Relaxed structures: I41/amd Sn(100) on C2/c Ta2O5(100)

6 cells of Sn(100) on 4 of Ta2O5(100), with [013] along [001]; the film is strained by +0.3% and −4.7% in the plane and +2.2% along its normal. The learned potential PET-MAD placed the film on the substrate, for up to three pairs of terminations. DFT then relaxed up to 6 Å on each side of the interface, with the rest of the substrate held and the rest of the film rigid, and the same atoms of each slab alone.

The strained slab of I41/amd Sn(100) alone (Sn48), relaxed in r2SCAN+rVV10:
48
Lattice="0 11.0218 0 -9.6756 -5.5109 0 0 0 22.4" pbc="T T F"
Sn -9.633 -2.939 6.79
Sn -6.497 -2.792 6.793
Sn -4.779 -0.159 6.79
Sn -8.126 -0.061 6.792
Sn -1.675 -0.061 6.794
Sn -6.408 2.572 6.791
Sn -3.272 2.719 6.792
Sn -8.004 5.352 6.79
Sn -1.554 5.352 6.791
Sn -4.9 5.45 6.792
Sn -3.183 8.083 6.79
Sn -0.046 8.23 6.792
Sn -6.443 -2.87 9.722
Sn -8.054 -0.112 9.72
Sn -4.851 -0.109 9.719
Sn -1.603 -0.112 9.721
Sn -9.669 2.641 9.721
Sn -6.461 2.648 9.72
Sn -3.218 2.641 9.721
Sn -0.011 2.648 9.72
Sn -8.076 5.402 9.719
Sn -4.829 5.398 9.72
Sn -1.626 5.402 9.72
Sn -3.236 8.159 9.72
Sn -6.378 -2.98 12.692
Sn -7.99 -0.224 12.692
Sn -1.54 -0.225 12.692
Sn -4.908 -0.004 12.689
Sn -9.603 2.531 12.692
Sn -3.152 2.531 12.692
Sn -6.521 2.751 12.689
Sn -0.07 2.751 12.689
Sn -4.765 5.286 12.692
Sn -8.133 5.507 12.689
Sn -1.683 5.507 12.689
Sn -3.295 8.262 12.689
Sn -9.614 -2.961 15.668
Sn -6.51 -2.767 15.671
Sn -4.776 -0.206 15.668
Sn -8.123 -0.011 15.671
Sn -1.673 -0.011 15.671
Sn -6.388 2.55 15.668
Sn -3.285 2.744 15.671
Sn -8.001 5.305 15.668
Sn -1.55 5.305 15.668
Sn -4.898 5.5 15.671
Sn -3.163 8.06 15.668
Sn -0.06 8.255 15.671
